Relaxed surfaces of SiSeS (P21/c)

Miller indices refer to the conventional cell with roughly a = 6.2 Å, b = 7.9 Å, c = 5.8 Å, beta = 101.1°. A slab's termination, or an adsorbate's site, needn't be the most stable one. Unless it was free, the lattice is the bulk crystal's, which may come from another functional.

A (100) slab (8 S, 8 Se and 8 Si atoms), relaxed in r2SCAN+rVV10:
24
Lattice="5.8542 0 0 0 8.215 0 0 0 23.0569" pbc="T T F"
S 2.094 1.207 6.942
S 5.021 2.9 6.942
Se 1.946 4.974 6.938
Se 4.873 7.349 6.938
Si 4.093 1.138 7.704
Si 1.166 2.969 7.704
Si 2.232 5.246 9.18
Si 5.159 7.076 9.18
Se 4.384 0.87 9.949
Se 1.457 3.238 9.949
S 4.234 5.309 9.939
S 1.306 7.013 9.939
S 0.844 1.202 13.117
S 3.771 2.906 13.117
Se 0.693 4.977 13.108
Se 3.62 7.345 13.108
Si 2.845 1.139 13.877
Si 5.773 2.969 13.877
Si 0.985 5.246 15.353
Si 3.912 7.077 15.353
Se 3.132 0.866 16.119
Se 0.204 3.241 16.119
S 2.983 5.315 16.115
S 0.056 7.008 16.115
